Relaxed structures from a DFT study of C on As's site at the intrinsic stacking fault on (111) in InAs (F-43m)

They can include metastable forms and reference structures, such as a clean host or a free molecule. Learned potentials proposed many of the starting structures, and made any amorphous part.

A guest at one site (As95CIn96, charge -1), relaxed in r2SCAN:
192
Lattice="12.9594 -7.4821 0 0 14.9643 0 0 0 28.2359" pbc="T T T"
In 6.487 -3.745 0
In 10.8 -3.741 -0.003
In 4.321 0 -0.003
In 2.161 3.741 -0.003
In 6.474 3.737 0
In 10.8 3.74 -0.003
In 0.001 7.49 0
In 8.64 7.482 -0.003
In 2.161 11.222 -0.003
As 6.491 -3.748 2.649
As 10.801 -3.742 2.646
As 0 -0.001 2.644
As 4.319 -0.002 2.646
As 8.64 -0.001 2.635
As 2.158 3.74 2.646
As 6.468 3.734 2.649
As 10.799 3.742 2.646
As 0 7.495 2.649
As 4.32 7.482 2.635
As 8.641 7.48 2.646
As 2.161 11.224 2.646
In 6.482 -1.25 3.528
In 2.158 -1.246 3.54
In 10.801 -1.244 3.528
In 0 2.491 3.54
In 8.636 2.493 3.528
In 2.159 6.238 3.528
In 6.478 6.232 3.528
In 10.802 6.236 3.54
In 4.324 9.975 3.528
In 8.651 -4.995 3.553
In 4.309 2.487 3.553
In 0 9.989 3.553
As 8.665 -5.003 6.203
As 6.483 -1.252 6.171
As 2.157 -1.246 6.185
As 10.801 -1.242 6.171
As 0 2.49 6.185
As 4.294 2.479 6.202
As 8.634 2.492 6.171
As 2.158 6.24 6.171
As 6.475 6.23 6.171
As 10.802 6.236 6.185
As 0 10.005 6.203
As 4.325 9.974 6.171
In 10.828 -6.252 7.125
In 4.321 -2.495 7.061
In 8.646 -2.497 7.061
In 2.132 1.231 7.125
In 6.474 1.243 7.061
In 10.799 1.253 7.061
In 0 4.989 7.061
In 4.314 4.985 7.061
In 8.638 4.987 7.061
In 2.161 8.735 7.061
In 6.486 8.725 7.061
In 0 12.502 7.125
As 4.317 -2.493 9.698
As 8.65 -2.496 9.702
As 6.473 1.238 9.702
As 10.796 1.256 9.702
As 0 4.985 9.698
As 4.309 4.986 9.702
As 8.642 4.989 9.697
As 2.164 8.739 9.702
As 6.486 8.72 9.702
As 10.866 -6.274 9.772
As 2.093 1.208 9.772
As 0 12.547 9.772
In 10.805 -3.759 10.596
In 6.482 -3.742 10.572
In 4.302 0.005 10.596
In 8.64 0 10.592
In 2.156 3.722 10.596
In 6.478 3.74 10.572
In 10.813 3.754 10.596
In 0 7.484 10.572
In 4.32 7.482 10.592
In 8.658 7.487 10.596
In 2.147 11.236 10.596
In 0 0 10.993
As 10.837 -3.836 13.242
As 6.492 -3.749 13.222
C 0 0 13.233
As 4.219 0.014 13.242
As 8.64 0 13.245
As 2.122 3.646 13.242
As 6.467 3.733 13.222
As 10.863 3.821 13.242
As 0 7.496 13.222
As 4.32 7.481 13.245
As 8.74 7.496 13.242
As 2.097 11.302 13.242
In 11.132 -6.428 13.976
In 1.826 1.054 13.977
In -0.001 12.855 13.976
In 4.317 -2.493 14.07
In 8.682 -2.532 14.095
In 6.424 1.228 14.095
In 10.811 1.303 14.095
In 4.276 4.949 14.095
In -0.001 4.985 14.07
In 8.641 4.989 14.07
In 6.534 8.71 14.095
In 2.148 8.785 14.095
As 10.847 -6.262 16.672
As 4.327 -2.498 16.735
As 2.114 1.22 16.672
As 0.001 4.996 16.735
As 8.634 4.984 16.735
As 0.001 12.525 16.672
As 8.653 -2.502 16.753
As 6.467 1.24 16.753
As 10.801 1.262 16.753
As 4.308 4.98 16.753
As 2.16 8.744 16.753
As 6.495 8.722 16.753
In 10.818 -3.779 17.59
In 6.484 -3.742 17.621
In 4.28 0.004 17.589
In 8.641 0 17.617
In 2.144 3.703 17.589
In 6.478 3.74 17.621
In 10.825 3.775 17.59
In 0.001 7.485 17.621
In 4.321 7.482 17.617
In 8.683 7.486 17.59
In 2.137 11.257 17.59
In 0.001 0 17.683
As 10.804 -3.751 20.253
As 6.482 -3.742 20.273
As 0.001 0 20.321
As 4.31 0.001 20.252
As 8.64 0 20.27
As 2.157 3.731 20.252
As 6.479 3.74 20.273
As 10.807 3.749 20.252
As 0.001 7.483 20.273
As 4.321 7.482 20.27
As 8.651 7.484 20.252
As 2.154 11.231 20.253
In 8.646 -4.991 21.148
In 10.801 -1.257 21.143
In 6.472 -1.242 21.143
In 4.315 2.491 21.148
In 8.649 2.499 21.143
In 2.161 6.225 21.143
In 6.489 6.24 21.143
In 0.001 9.982 21.148
In 4.313 9.981 21.143
In 2.168 -1.251 21.168
In 0.001 2.501 21.167
In 10.794 6.231 21.167
As 8.641 -4.989 23.802
As 2.165 -1.25 23.819
As 6.478 -1.247 23.799
As 10.801 -1.25 23.799
As 0.001 2.499 23.818
As 4.319 2.493 23.802
As 8.642 2.496 23.799
As 2.16 6.233 23.799
As 6.483 6.235 23.799
As 10.796 6.232 23.818
As 0.001 9.977 23.802
As 4.319 9.978 23.799
In 10.799 -6.235 24.696
In 4.325 -2.497 24.7
In 8.64 -2.494 24.685
In 2.162 1.247 24.696
In 6.481 1.247 24.686
In 10.8 1.246 24.686
In 0.001 4.993 24.7
In 4.321 4.988 24.686
In 8.636 4.985 24.7
In 2.161 8.728 24.686
In 6.48 8.729 24.686
In 0.001 12.469 24.696
As 10.799 -6.235 27.346
As 8.641 -2.495 27.337
As 2.161 1.247 27.346
As 6.479 1.246 27.337
As 10.8 1.248 27.337
As 4.319 4.987 27.337
As 2.16 8.73 27.337
As 6.481 8.728 27.337
As 0 12.469 27.346
As 4.325 -2.497 27.35
As 0 4.993 27.35
As 8.635 4.985 27.35
In 0.001 0 28.233
In 8.64 0 28.224
In 4.32 7.482 28.224

A guest at one site (As95CIn96, charge -1), relaxed in r2SCAN:
192
Lattice="12.9594 -7.4821 0 0 14.9643 0 0 0 28.2359" pbc="T T T"
As 6.482 -3.742 2.636
As 10.798 -3.74 2.627
As 0 0 2.634
As 4.32 0 2.634
As 8.641 -0.002 2.636
As 2.16 3.742 2.634
As 6.481 3.742 2.627
As 10.797 3.741 2.636
As 0.001 7.484 2.636
As 4.319 7.484 2.636
As 8.638 7.481 2.636
As 2.16 11.222 2.627
In 8.643 -4.989 3.525
In 12.958 -4.987 3.519
In 6.48 -1.247 3.523
In 10.803 -1.249 3.525
In 4.322 2.495 3.519
In 8.637 2.493 3.525
In 2.16 6.235 3.523
In 6.477 6.233 3.525
In 10.8 6.235 3.523
In 0.001 9.98 3.525
In 4.32 9.98 3.525
In 2.16 13.715 3.519
As 8.646 -4.992 6.174
As 10.806 -1.251 6.174
As 2.16 -1.248 6.168
As 6.48 -1.247 6.17
As -0.001 2.495 6.168
As 4.321 2.495 6.168
As 8.633 2.49 6.174
As 2.16 6.236 6.17
As 6.473 6.231 6.174
As 10.799 6.235 6.17
As 0 9.984 6.174
As 4.32 9.983 6.174
In 10.807 -6.239 7.071
In 4.32 -2.485 7.071
In 8.641 -2.495 7.057
In 2.16 1.247 7.052
In 6.473 1.243 7.071
In 10.8 1.247 7.056
In 0.008 4.984 7.071
In 4.313 4.984 7.071
In 8.639 4.988 7.057
In 2.16 8.731 7.057
In 6.48 8.729 7.056
In 0 12.479 7.071
As 10.818 -6.242 9.717
As 4.317 -2.475 9.717
As 8.638 -2.493 9.7
As 2.16 1.247 9.694
As 6.462 1.24 9.717
As 10.8 1.247 9.699
As 0.015 4.976 9.717
As 4.305 4.976 9.717
As 8.641 4.989 9.7
As 2.16 8.727 9.7
As 6.48 8.729 9.699
As 0.003 12.489 9.717
In 6.475 -3.738 10.592
In 10.799 -3.74 10.593
In 8.635 0.004 10.593
In 6.481 3.742 10.593
In 10.806 3.744 10.592
In 0 7.476 10.593
In 4.321 7.476 10.593
In 8.645 7.486 10.592
In 2.16 11.222 10.593
In 0.027 0.016 10.654
In 4.294 0.016 10.653
In 2.16 3.711 10.653
As 10.801 -3.742 13.238
As 8.632 0.005 13.242
As 12.958 -0.009 13.242
As 6.478 3.74 13.238
As 10.808 3.744 13.242
As 4.321 7.473 13.242
As 8.646 7.487 13.242
As 2.16 11.225 13.238
As 6.471 11.226 13.242
As 0.064 0.037 13.309
As 4.256 0.036 13.309
As 2.16 3.667 13.308
In 10.816 -6.239 14.135
In 4.314 -2.478 14.136
In 8.639 -2.495 14.117
In 6.462 1.243 14.135
In 10.799 1.247 14.127
In 0.011 4.975 14.135
In 4.307 4.975 14.135
In 8.638 4.987 14.117
In 2.159 8.729 14.117
In 6.479 8.729 14.127
In 0.005 12.486 14.135
In 2.159 1.247 14.52
As 10.9 -6.248 16.781
As 8.629 -2.488 16.769
As 4.282 -2.401 16.782
C 2.16 1.247 16.761
As 6.38 1.234 16.782
As 10.8 1.247 16.779
As 0.062 4.908 16.781
As 4.259 4.908 16.781
As 8.651 4.995 16.769
As 2.16 8.716 16.769
As 6.48 8.729 16.779
As 0.039 12.563 16.781
In 0.334 0.192 17.501
In 3.987 0.193 17.501
In 2.161 3.357 17.501
In 6.435 -3.705 17.627
In 10.804 -3.743 17.615
In 8.587 0.022 17.627
In 6.477 3.739 17.615
In 10.846 3.777 17.627
In 0.009 7.425 17.627
In 4.313 7.425 17.627
In 8.694 7.504 17.627
In 2.161 11.228 17.615
As 0.038 0.022 20.184
As 4.282 0.022 20.184
As 2.16 3.697 20.184
As 10.81 -3.747 20.273
As 8.632 0.006 20.276
As 6.469 3.735 20.274
As 10.809 3.745 20.276
As -0.001 7.472 20.276
As 4.321 7.472 20.276
As 8.647 7.488 20.276
As 2.16 11.236 20.273
As 6.471 11.227 20.276
In 8.643 -4.977 21.147
In 10.792 -1.255 21.147
In 2.16 -1.219 21.147
In 6.436 -1.222 21.1
In 0.025 2.48 21.147
In 4.296 2.48 21.147
In 8.637 2.505 21.147
In 2.16 6.184 21.1
In 6.488 6.227 21.147
In 10.843 6.26 21.1
In 0.011 9.974 21.147
In 4.309 9.974 21.147
As 8.638 -4.985 23.801
As 2.16 -1.246 23.801
As 6.465 -1.239 23.767
As 10.796 -1.247 23.801
As 0.001 2.493 23.801
As 4.319 2.493 23.801
As 8.642 2.497 23.801
As 2.16 6.218 23.767
As 6.483 6.235 23.801
As 10.814 6.243 23.767
As 0.002 9.973 23.801
As 4.319 9.973 23.801
In 10.801 -6.236 24.678
In 4.32 -2.492 24.678
In 8.625 -2.485 24.668
In 2.16 1.247 24.686
In 6.479 1.246 24.678
In 10.8 1.247 24.683
In 0.002 4.988 24.678
In 4.319 4.988 24.678
In 8.655 4.997 24.668
In 2.16 8.712 24.668
In 6.48 8.729 24.683
In 0 12.472 24.678
As 4.321 -2.494 27.332
As 8.634 -2.491 27.324
As 2.16 1.247 27.338
As 6.481 1.246 27.332
As 10.8 1.247 27.336
As 0 4.989 27.332
As 4.32 4.989 27.332
As 8.645 4.991 27.324
As 12.958 4.988 27.332
As 2.16 8.722 27.324
As 6.48 8.729 27.336
As 10.799 8.728 27.332
In 6.48 -3.741 28.221
In 10.796 -3.739 28.21
In 0 0 28.22
In 4.321 0 28.22
In 8.64 0 28.221
In 2.16 3.742 28.22
In 6.484 3.743 28.21
In 10.799 3.741 28.221
In 0.001 7.483 28.221
In 4.32 7.482 28.221
In 8.64 7.482 28.221
In 2.16 11.219 28.21

A guest at one site (As95CIn96, charge -1), relaxed in r2SCAN:
192
Lattice="12.9594 -7.4821 0 0 14.9643 0 0 0 28.2359" pbc="T T T"
In 6.481 -3.742 0.002
In 10.809 -3.748 0.026
In 0.001 0.001 0.012
In 4.316 0.001 0.013
In 8.64 -0.003 0.002
In 2.158 3.738 0.012
In 6.467 3.735 0.026
In 10.795 3.74 0.002
In 0 7.485 0.002
In 4.317 7.485 0.003
In 8.636 7.479 0.002
In 2.159 11.236 0.025
As 6.483 -3.742 2.646
As 8.639 -0.005 2.646
As 10.793 3.741 2.646
As 0 7.485 2.646
As 4.315 7.485 2.646
As 8.636 7.477 2.646
As 10.822 -3.755 2.675
As 0.001 0.001 2.657
As 4.315 0.001 2.657
As 2.158 3.737 2.657
As 6.454 3.726 2.675
As 2.158 11.25 2.675
In 8.643 -4.991 3.535
In 6.476 -1.247 3.539
In 10.802 -1.25 3.535
In 8.634 2.491 3.535
In 12.958 2.499 3.535
In 2.158 6.233 3.539
In 6.473 6.232 3.535
In 10.799 6.235 3.539
In 4.319 9.981 3.535
In 2.158 -1.216 3.595
In 0.026 2.478 3.595
In 4.291 2.478 3.595
As 8.642 -4.991 6.177
As 2.159 -1.168 6.244
As 6.463 -1.239 6.177
As 10.802 -1.249 6.177
As 0.068 2.453 6.244
As 4.249 2.454 6.244
As 8.635 2.491 6.177
As 2.159 6.216 6.177
As 6.476 6.232 6.177
As 10.815 6.244 6.177
As -0.001 9.979 6.177
As 4.319 9.979 6.177
In 8.626 -2.487 7.04
In 8.652 4.995 7.04
In 2.159 8.713 7.04
In 10.817 -6.216 7.066
In 12.951 -2.52 7.065
In 10.799 1.247 7.06
In 6.461 1.266 7.065
In 4.327 4.962 7.066
In 6.479 8.728 7.06
In 0.026 12.476 7.066
In 4.294 12.475 7.066
In 2.159 1.246 7.461
As 10.9 -6.255 9.703
As 8.631 -2.488 9.683
As 4.287 -2.398 9.703
C 2.161 1.247 9.695
As 6.381 1.228 9.702
As 10.801 1.247 9.705
As 0.067 4.911 9.703
As 4.254 4.911 9.703
As 8.65 4.993 9.683
As 2.161 8.718 9.683
As 6.481 8.729 9.705
As 0.034 12.566 9.703
In 0.335 0.192 10.439
In 3.988 0.192 10.44
In 2.16 3.357 10.439
In 10.808 -3.746 10.529
In 6.474 3.737 10.528
In 2.161 11.232 10.529
In 6.441 -3.703 10.556
In 8.588 0.017 10.555
In 10.841 3.779 10.556
In 0.014 7.428 10.556
In 4.309 7.429 10.556
In 8.693 7.498 10.557
As 0.049 0.027 13.134
As 4.275 0.028 13.135
As 2.162 3.687 13.134
As 6.47 -3.733 13.214
As 10.797 -3.738 13.195
As 8.629 0.006 13.213
As 6.486 3.744 13.195
As 10.813 3.749 13.214
As 0.003 7.468 13.214
As 4.321 7.469 13.214
As 8.654 7.489 13.214
As 2.161 11.218 13.195
In 10.842 -6.24 14.055
In 4.306 -2.456 14.055
In 8.64 -2.493 14.087
In 6.441 1.242 14.056
In 10.801 1.247 14.084
In 0.027 4.955 14.056
In 4.296 4.956 14.056
In 8.642 4.989 14.087
In 2.161 8.728 14.086
In 6.481 8.729 14.085
In 0.017 12.508 14.056
In 2.161 1.247 14.151
As 10.811 -6.239 16.726
As 4.321 -2.482 16.726
As 8.646 -2.495 16.747
As 6.473 1.243 16.727
As 10.802 1.248 16.746
As 0.011 4.983 16.727
As 4.313 4.984 16.727
As 8.638 4.987 16.747
As 2.162 8.735 16.747
As 6.482 8.731 16.747
As 0.002 12.482 16.727
As 2.163 1.248 16.798
In 6.477 -3.734 17.619
In 10.812 -3.746 17.615
In 4.329 -0.002 17.645
In 8.636 0.004 17.619
In 2.163 3.749 17.645
In 6.472 3.737 17.615
In 10.807 3.747 17.619
In 0.005 7.476 17.619
In 4.321 7.477 17.619
In 8.649 7.485 17.619
In 12.956 7.48 17.644
In 2.162 11.236 17.615
As 6.48 -3.738 20.274
As 10.803 -3.742 20.27
As 4.325 -0.001 20.294
As 8.639 0 20.274
As 2.161 3.747 20.294
As 6.478 3.741 20.27
As 10.801 3.743 20.273
As 0.002 7.481 20.273
As 4.32 7.482 20.274
As 8.642 7.483 20.273
As 12.956 7.48 20.293
As 2.161 11.227 20.27
In 8.641 -4.987 21.158
In 2.161 -1.248 21.169
In 6.486 -1.249 21.174
In 10.801 -1.247 21.158
In -0.001 2.496 21.169
In 4.323 2.496 21.17
In 8.64 2.495 21.158
In 2.161 6.241 21.174
In 6.481 6.235 21.158
In 10.796 6.233 21.173
In 0.002 9.977 21.158
In 4.32 9.978 21.158
As 8.64 -4.988 23.81
As 12.958 -4.987 23.819
As 2.159 -1.248 23.819
As 6.484 -1.249 23.824
As 10.8 -1.248 23.81
As 4.32 2.495 23.82
As 8.637 2.494 23.811
As 2.159 6.241 23.824
As 6.478 6.235 23.81
As 10.794 6.232 23.824
As 0 9.978 23.81
As 4.319 9.978 23.81
In 10.798 -6.235 24.707
In 4.32 -2.494 24.707
In 8.646 -2.498 24.709
In 2.159 1.247 24.705
In 6.48 1.247 24.708
In 10.799 1.247 24.697
In -0.001 4.989 24.707
In 4.32 4.989 24.707
In 8.632 4.985 24.709
In 2.159 8.737 24.709
In 6.479 8.73 24.698
In -0.001 12.47 24.707
As 10.798 1.247 27.345
As 6.478 8.729 27.345
As 4.319 -2.493 27.355
As 8.649 -2.501 27.358
As 2.158 1.247 27.352
As 6.477 1.245 27.356
As 0 4.988 27.355
As 4.316 4.988 27.356
As 8.627 4.981 27.358
As 12.957 4.989 27.355
As 2.158 8.742 27.358
As 10.799 8.727 27.355

A guest at one site (As95CIn96, charge -1), relaxed in r2SCAN:
192
Lattice="12.9594 -7.4821 0 0 14.9643 0 0 0 28.2359" pbc="T T T"
In 10.79 -3.765 0.012
In 4.303 0.021 0.012
In 8.64 0.001 0.006
In 2.169 3.717 0.012
In 10.826 3.747 0.012
In 4.32 7.483 0.006
In 8.657 7.504 0.012
In 2.134 11.228 0.012
In 0 0.001 0.399
As 10.863 -3.817 2.65
As 6.471 -3.735 2.637
C 0 0.001 2.633
As 4.221 -0.016 2.65
As 8.64 0.001 2.65
As 2.096 3.664 2.65
As 6.488 3.747 2.637
As 10.835 3.836 2.65
As 0 7.473 2.637
As 8.738 7.466 2.65
As 4.32 7.483 2.65
As 2.125 11.318 2.65
In 1.828 -1.054 3.373
In 0.001 2.112 3.373
In 11.132 6.428 3.373
In 8.648 -4.992 3.482
In 10.81 -1.301 3.498
In 6.427 -1.227 3.497
In 4.312 2.491 3.482
In 8.683 2.531 3.498
In 2.15 6.181 3.498
In 6.533 6.255 3.498
In 0.001 9.987 3.482
In 4.278 10.013 3.497
As 8.651 -4.993 6.142
As 10.799 -1.255 6.148
As 2.123 -1.225 6.056
As 6.472 -1.24 6.147
As 0 2.452 6.056
As 4.309 2.489 6.142
As 8.648 2.499 6.148
As 2.161 6.227 6.148
As 6.487 6.242 6.148
As 10.837 6.258 6.056
As 0 9.99 6.142
As 4.311 9.981 6.147
In 10.823 -6.248 7.017
In 4.277 -2.468 6.972
In 8.633 -2.502 7.018
In 2.137 1.235 7.017
In 10.811 1.247 7.018
In 6.476 1.259 7.018
In 0.001 4.94 6.972
In 4.327 4.981 7.018
In 8.683 5.014 6.972
In 2.149 8.729 7.018
In 6.484 8.741 7.018
In 0 12.499 7.017
As 4.306 -2.485 9.639
As 0 4.973 9.638
As 8.654 4.997 9.639
As 10.801 -6.235 9.67
As 8.637 -2.493 9.671
As 2.159 1.247 9.67
As 10.801 1.246 9.671
As 6.481 1.251 9.671
As 4.323 4.989 9.671
As 2.158 8.728 9.671
As 6.479 8.733 9.671
As 0 12.473 9.67
In 6.466 -3.732 10.543
In 6.494 3.75 10.543
In 0 7.467 10.543
In 10.802 -3.741 10.554
In 0.001 0.001 10.561
In 4.318 0 10.554
In 8.64 0.001 10.556
In 2.159 3.741 10.554
In 10.8 3.744 10.554
In 4.32 7.483 10.556
In 8.642 7.482 10.554
In 2.16 11.226 10.554
As 6.474 -3.738 13.207
As 10.8 -3.739 13.215
As 0 0.001 13.22
As 4.32 -0.001 13.215
As 8.639 0.001 13.216
As 2.159 3.743 13.215
As 6.485 3.745 13.207
As 10.798 3.742 13.215
As 0 7.477 13.207
As 4.32 7.483 13.216
As 8.639 7.481 13.215
As 2.161 11.224 13.215
In 10.798 -6.234 14.106
In 4.319 -2.494 14.112
In 8.636 -2.495 14.102
In 2.161 1.248 14.106
In 10.802 1.246 14.102
In 6.479 1.251 14.102
In -0.001 4.988 14.112
In 4.322 4.987 14.102
In 8.639 4.989 14.112
In 2.157 8.728 14.102
In 6.479 8.733 14.102
In -0.001 12.469 14.106
As 10.799 -6.234 16.764
As 4.322 -2.495 16.77
As 8.64 -2.495 16.761
As 2.16 1.248 16.764
As 6.479 1.248 16.761
As 10.801 1.248 16.761
As 0 4.991 16.77
As 4.32 4.988 16.761
As 8.638 4.988 16.77
As 2.159 8.731 16.761
As 6.481 8.73 16.761
As 0 12.47 16.764
In 8.64 0.001 17.647
In 4.32 7.483 17.647
In 6.484 -3.743 17.657
In 10.799 -3.741 17.654
In 0 0.001 17.651
In 4.32 0.002 17.654
In 2.161 3.741 17.654
In 6.476 3.74 17.657
In 10.801 3.741 17.654
In 0 7.488 17.657
In 8.64 7.484 17.654
In 2.159 11.224 17.654
As 6.489 -3.746 20.305
As 10.801 -3.741 20.301
As 0 0 20.297
As 4.318 0 20.301
As 8.639 0 20.293
As 2.158 3.741 20.301
As 6.47 3.736 20.305
As 10.799 3.743 20.301
As 0 7.494 20.305
As 4.32 7.483 20.293
As 8.641 7.482 20.301
As 2.16 11.225 20.301
In 8.65 -4.993 21.207
In 2.158 -1.245 21.194
In 6.481 -1.248 21.185
In 10.801 -1.244 21.185
In 0 2.492 21.194
In 4.31 2.489 21.207
In 8.637 2.495 21.185
In 2.159 6.238 21.185
In 6.479 6.234 21.185
In 10.802 6.237 21.194
In 0 9.989 21.207
In 4.322 9.977 21.185
As 2.157 -1.245 23.839
As 6.481 -1.25 23.829
As 10.802 -1.244 23.829
As 0 2.492 23.839
As 8.636 2.495 23.829
As 2.157 6.238 23.829
As 6.478 6.232 23.829
As 10.802 6.237 23.839
As 4.323 9.977 23.829
As 8.663 -5.001 23.857
As 4.296 2.481 23.857
As 0 10.004 23.857
In 4.319 -2.493 24.724
In 8.643 -2.496 24.717
In 6.476 1.246 24.717
In 10.8 1.252 24.717
In 0 4.988 24.724
In 4.317 4.986 24.717
In 8.641 4.989 24.724
In 2.159 8.734 24.717
In 6.484 8.728 24.717
In 10.827 -6.25 24.775
In 2.132 1.232 24.775
In 0 12.503 24.776
As 10.867 -6.273 27.424
As 4.304 -2.485 27.362
As 8.641 -2.495 27.359
As 2.092 1.209 27.424
As 6.477 1.247 27.359
As 10.8 1.251 27.359
As 0 4.972 27.362
As 4.318 4.987 27.359
As 8.654 4.997 27.362
As 2.159 8.732 27.359
As 6.482 8.729 27.359
As 0 12.549 27.424
In 6.468 -3.733 28.228
In 6.492 3.749 28.228
In 0 7.469 28.228

A guest at one site (As95CIn96, charge -1), relaxed in r2SCAN:
192
Lattice="12.9594 -7.4821 0 0 14.9643 0 0 0 28.2359" pbc="T T T"
As 0.037 0.02 2.529
As 4.282 0.021 2.529
As 2.16 3.697 2.528
As 10.81 -3.748 2.616
As 8.631 0.005 2.62
As 6.469 3.734 2.616
As 10.808 3.744 2.62
As -0.001 7.472 2.62
As 4.32 7.472 2.62
As 8.647 7.487 2.621
As 2.159 11.235 2.615
As 6.471 11.226 2.62
In 6.437 -1.223 3.446
In 2.16 6.185 3.445
In 10.842 6.259 3.446
In 8.643 -4.978 3.491
In 10.792 -1.256 3.491
In 2.161 -1.22 3.49
In 0.024 2.479 3.49
In 4.296 2.48 3.49
In 8.636 2.504 3.491
In 6.487 6.226 3.491
In 0.011 9.973 3.491
In 4.309 9.974 3.491
As 8.638 -4.986 6.145
As 2.16 -1.246 6.144
As 6.465 -1.24 6.113
As 10.796 -1.247 6.145
As 0.001 2.493 6.144
As 4.318 2.493 6.144
As 8.641 2.496 6.145
As 2.16 6.218 6.112
As 6.483 6.235 6.145
As 10.814 6.243 6.112
As 0.001 9.972 6.145
As 4.319 9.973 6.145
In 10.802 -6.236 7.022
In 4.32 -2.493 7.022
In 8.626 -2.486 7.012
In 2.16 1.247 7.03
In 6.478 1.246 7.022
In 10.8 1.246 7.028
In 0.002 4.987 7.022
In 4.319 4.987 7.022
In 8.654 4.996 7.012
In 2.16 8.712 7.012
In 6.48 8.729 7.028
In 0 12.471 7.022
As 10.801 -6.235 9.675
As 4.323 -2.493 9.675
As 8.637 -2.49 9.668
As 2.162 1.248 9.681
As 6.483 1.247 9.675
As 10.802 1.248 9.68
As 0.003 4.99 9.675
As 4.322 4.99 9.675
As 8.647 4.992 9.668
As 2.162 8.724 9.668
As 6.482 8.73 9.68
As 0.001 12.471 9.675
In 6.483 -3.739 10.569
In 10.799 -3.738 10.559
In 0.002 0.001 10.568
In 4.323 0.001 10.568
In 8.642 0 10.569
In 2.163 3.743 10.568
In 6.486 3.744 10.559
In 10.802 3.743 10.569
In 0.004 7.483 10.569
In 4.321 7.483 10.569
In 8.643 7.482 10.569
In 2.163 11.221 10.559
As 6.48 -3.739 13.228
As 10.799 -3.741 13.219
As -0.001 0 13.226
As 4.32 0 13.226
As 8.638 -0.002 13.228
As 2.159 3.742 13.226
As 6.479 3.741 13.219
As 10.798 3.743 13.228
As 0.001 7.482 13.228
As 4.317 7.482 13.228
As 8.64 7.48 13.228
As 2.159 11.223 13.219
In 10.799 -6.234 14.119
In 8.642 -2.496 14.123
In 12.957 -2.495 14.119
In 2.158 1.247 14.117
In 6.478 1.248 14.119
In 10.798 1.247 14.116
In 4.319 4.987 14.119
In 8.634 4.986 14.123
In 2.158 8.733 14.123
In 6.478 8.729 14.117
In 0 12.47 14.119
In 4.317 12.47 14.119
As 10.803 -6.234 16.775
As 4.321 -2.49 16.775
As 8.651 -2.498 16.78
As 2.161 1.249 16.772
As 6.479 1.248 16.775
As 10.801 1.249 16.771
As 0.003 4.989 16.775
As 4.32 4.989 16.775
As 8.631 4.984 16.78
As 2.161 8.742 16.78
As 6.481 8.731 16.771
As 0.001 12.474 16.775
In 6.483 -3.739 17.66
In 10.811 -3.745 17.681
In 0.004 0.003 17.668
In 4.319 0.003 17.668
In 8.642 0 17.66
In 2.162 3.741 17.667
In 6.471 3.737 17.681
In 10.799 3.744 17.66
In 0.003 7.486 17.66
In 4.32 7.485 17.66
In 8.641 7.482 17.66
In 2.162 11.237 17.681
As 10.823 -3.753 20.33
As 6.483 -3.739 20.303
As 0.002 0.003 20.312
As 4.317 0.003 20.312
As 8.64 -0.002 20.303
As 2.16 3.74 20.312
As 6.456 3.729 20.33
As 10.796 3.743 20.303
As 0.003 7.486 20.303
As 4.317 7.486 20.303
As 8.639 7.48 20.303
As 2.16 11.252 20.33
In 8.644 -4.988 21.19
In 2.16 -1.214 21.248
In 6.479 -1.245 21.197
In 10.803 -1.248 21.191
In 0.027 2.48 21.248
In 4.293 2.48 21.249
In 8.636 2.494 21.191
In 2.16 6.235 21.197
In 6.477 6.234 21.19
In 10.801 6.237 21.198
In 0.001 9.982 21.19
In 4.32 9.982 21.191
As 8.641 -4.988 23.832
As 6.463 -1.238 23.836
As 10.8 -1.248 23.832
As 8.636 2.494 23.832
As 2.159 6.218 23.836
As 6.477 6.234 23.832
As 10.814 6.244 23.836
As 0 9.98 23.832
As 4.318 9.979 23.832
As 2.159 -1.169 23.897
As 0.066 2.456 23.896
As 4.251 2.456 23.897
In 10.816 -6.214 24.721
In 8.627 -2.486 24.701
In 12.949 -2.518 24.721
In 10.799 1.248 24.714
In 6.462 1.268 24.721
In 4.329 4.964 24.721
In 8.651 4.996 24.701
In 2.159 8.715 24.701
In 6.479 8.73 24.714
In 0.026 12.475 24.722
In 4.293 12.476 24.722
In 2.159 1.247 25.107
As 8.63 -2.49 27.346
C 2.159 1.247 27.342
As 8.647 4.993 27.346
As 2.159 8.719 27.346
As 10.898 -6.252 27.359
As 4.284 -2.401 27.36
As 6.38 1.23 27.36
As 10.799 1.247 27.359
As 0.062 4.91 27.359
As 4.255 4.911 27.359
As 6.479 8.729 27.359
As 0.034 12.564 27.36
In 0.331 0.192 28.082
In 3.988 0.191 28.081
In 2.16 3.358 28.081
In 6.437 -3.706 28.207
In 10.807 -3.747 28.192
In 8.587 0.019 28.207
In 6.471 3.736 28.192
In 10.841 3.776 28.206
In 0.009 7.427 28.206
In 4.31 7.427 28.207
In 8.692 7.501 28.207
In 2.159 11.232 28.191
